Relaxed crystal structures

Ag2BeSiS4 (I-4), relaxed in r2SCAN:
{"group": "I-4", "cell": {"a": 5.627, "c": 9.655}, "sites": [["Ag", "2a", 0, 0, 0], ["Ag", "2c", 0, 0.5, 0.25], ["Be", "2b", 0, 0, 0.5], ["Si", "2d", 0, 0.5, 0.75], ["S", "8g", 0.1858, 0.2504, 0.6233]]}

Li2BeSiO4 (Pc), relaxed in r2SCAN:
{"group": "Pc", "cell": {"a": 4.695, "b": 4.939, "c": 7.682, "beta": 127.68}, "sites": [["Li", "2a", 0, 0.1649, 0], ["Li", "2a", 0.2539, 0.3252, 0.7535], ["Be", "2a", 0.5128, 0.1793, 0.5018], ["Si", "2a", 0.762, 0.3207, 0.2508], ["O", "2a", 0.1378, 0.3003, 0.2811], ["O", "2a", 0.4549, 0.1423, 0.035], ["O", "2a", 0.6409, 0.3616, 0.7203], ["O", "2a", 0.8283, 0.1999, 0.4703]]}

MgBeSi2N4 (I-4), relaxed in r2SCAN:
{"group": "I-4", "cell": {"a": 4.301, "c": 8.178}, "sites": [["Mg", "2a", 0, 0, 0], ["Be", "2c", 0, 0.5, 0.25], ["Si", "2b", 0, 0, 0.5], ["Si", "2d", 0, 0.5, 0.75], ["N", "8g", 0.2316, 0.215, 0.3664]]}
